Relaxed crystal structures

Li2CuCl4 (C2/m), relaxed in r2SCAN+rVV10:
{"group": "C2/m", "cell": {"a": 7.234, "b": 9.857, "c": 3.646, "beta": 93.21}, "sites": [["Li", "4e", 0.25, 0.25, 0], ["Cu", "2c", 0, 0, 0.5], ["Cl", "4h", 0, 0.2358, 0.5], ["Cl", "4i", 0.2416, 0, 0.9356]]}

RbCuCl3 (P21/c), relaxed in r2SCAN+rVV10:
{"group": "P2_1/c", "cell": {"a": 4.035, "b": 14.16, "c": 8.797, "beta": 95.83}, "sites": [["Rb", "4e", 0.7847, 0.1701, 0.5583], ["Cu", "4e", 0.2355, 0.0485, 0.1553], ["Cl", "4e", 0.2703, 0.1938, 0.2592], ["Cl", "4e", 0.6741, 0.9938, 0.3145], ["Cl", "4e", 0.825, 0.0963, 0.9646]]}

CuPd2Cl6 (C2/m), relaxed in r2SCAN+rVV10:
{"group": "C2/m", "cell": {"a": 7.067, "b": 10.035, "c": 6.71, "beta": 119.89}, "sites": [["Cu", "2a", 0, 0, 0], ["Pd", "4g", 0, 0.331, 0], ["Cl", "4i", 0.529, 0, 0.2504], ["Cl", "8j", 0.044, 0.1629, 0.2536]]}

CuPd2Br2Cl4 (P-1), relaxed in r2SCAN+rVV10:
{"group": "P-1", "cell": {"a": 3.834, "b": 9.604, "c": 7.838, "alpha": 52.41, "beta": 104.92, "gamma": 92.94}, "sites": [["Cu", "1a", 0, 0, 0], ["Pd", "2i", 0.3615, 0.317, 0.0102], ["Cl", "2i", 0.7232, 0.7619, 0.2232], ["Cl", "2i", 0.1799, 0.0467, 0.2589], ["Br", "2i", 0.4668, 0.3959, 0.2599]]}

CuPd2Cl6 (P-1), relaxed in r2SCAN+rVV10:
{"group": "P-1", "cell": {"a": 3.7, "b": 9.813, "c": 7.858, "alpha": 47.69, "beta": 101.58, "gamma": 100.39}, "sites": [["Cu", "1a", 0, 0, 0], ["Pd", "2i", 0.3925, 0.3171, 0.0169], ["Cl", "2i", 0.6, 0.7461, 0.2171], ["Cl", "2i", 0.1532, 0.0184, 0.2785], ["Cl", "2i", 0.3751, 0.3808, 0.2502]]}

CuPd2Cl6 (P21/c), relaxed in r2SCAN+rVV10:
{"group": "P2_1/c", "cell": {"a": 5.653, "b": 11.647, "c": 6.289, "beta": 109.01}, "sites": [["Cu", "2a", 0, 0, 0], ["Pd", "4e", 0.0095, 0.3363, 0.0175], ["Cl", "4e", 0.2464, 0.1057, 0.2987], ["Cl", "4e", 0.2604, 0.447, 0.3078], ["Cl", "4e", 0.2334, 0.7834, 0.2636]]}

K2CuPdCl6 (P21), relaxed in r2SCAN+rVV10:
{"group": "P2_1", "cell": {"a": 4.219, "b": 13.574, "c": 8.602, "beta": 99.26}, "sites": [["K", "2a", 0.7966, 0.1705, 0.3155], ["K", "2a", 0.228, 0.835, 0.176], ["Cu", "2a", 0.255, 0.0539, 0.9052], ["Pd", "2a", 0.7456, 0.9521, 0.5966], ["Cl", "2a", 0.2934, 0.2043, 0.0146], ["Cl", "2a", 0.6821, 0.7966, 0.4879], ["Cl", "2a", 0.6924, 0.996, 0.0654], ["Cl", "2a", 0.3332, 0.0119, 0.412], ["Cl", "2a", 0.843, 0.1067, 0.7106], ["Cl", "2a", 0.1626, 0.9004, 0.7906]]}

K2CuPtCl6 (P21), relaxed in r2SCAN+rVV10:
{"group": "P2_1", "cell": {"a": 4.367, "b": 13.466, "c": 8.657, "beta": 101.51}, "sites": [["K", "2a", 0.8066, 0.1705, 0.3173], ["K", "2a", 0.2405, 0.8378, 0.1679], ["Cu", "2a", 0.2693, 0.0567, 0.9011], ["Pt", "2a", 0.738, 0.9543, 0.5975], ["Cl", "2a", 0.3086, 0.2081, 0.01], ["Cl", "2a", 0.6447, 0.7964, 0.4991], ["Cl", "2a", 0.6989, 0.9982, 0.0619], ["Cl", "2a", 0.3415, 0.0152, 0.406], ["Cl", "2a", 0.8631, 0.1103, 0.7036], ["Cl", "2a", 0.1458, 0.901, 0.7931]]}

Tl2CuPdCl6 (P21), relaxed in r2SCAN+rVV10:
{"group": "P2_1", "cell": {"a": 4.144, "b": 13.836, "c": 8.721, "beta": 97.36}, "sites": [["Tl", "2a", 0.7985, 0.1705, 0.306], ["Tl", "2a", 0.2099, 0.8361, 0.1884], ["Cu", "2a", 0.244, 0.0515, 0.9047], ["Pd", "2a", 0.7535, 0.9537, 0.5969], ["Cl", "2a", 0.2885, 0.1986, 0.0134], ["Cl", "2a", 0.6986, 0.8028, 0.4832], ["Cl", "2a", 0.6789, 0.9935, 0.0622], ["Cl", "2a", 0.3454, 0.0146, 0.4177], ["Cl", "2a", 0.8375, 0.1043, 0.7138], ["Cl", "2a", 0.1595, 0.9016, 0.7893]]}

K2CuPdCl6 (Pc), relaxed in r2SCAN+rVV10:
{"group": "Pc", "cell": {"a": 4.214, "b": 13.582, "c": 8.591, "beta": 99.02}, "sites": [["K", "2a", 0.79, 0.9168, 0.568], ["K", "2a", 0.2152, 0.5812, 0.4308], ["Cu", "2a", 0.2487, 0.8005, 0.1587], ["Pd", "2a", 0.7426, 0.6992, 0.8487], ["Cl", "2a", 0.2907, 0.9509, 0.2672], ["Cl", "2a", 0.689, 0.5444, 0.7364], ["Cl", "2a", 0.6847, 0.7421, 0.3187], ["Cl", "2a", 0.3285, 0.7591, 0.6654], ["Cl", "2a", 0.8336, 0.8532, 0.9651], ["Cl", "2a", 0.1567, 0.6473, 0.0431]]}
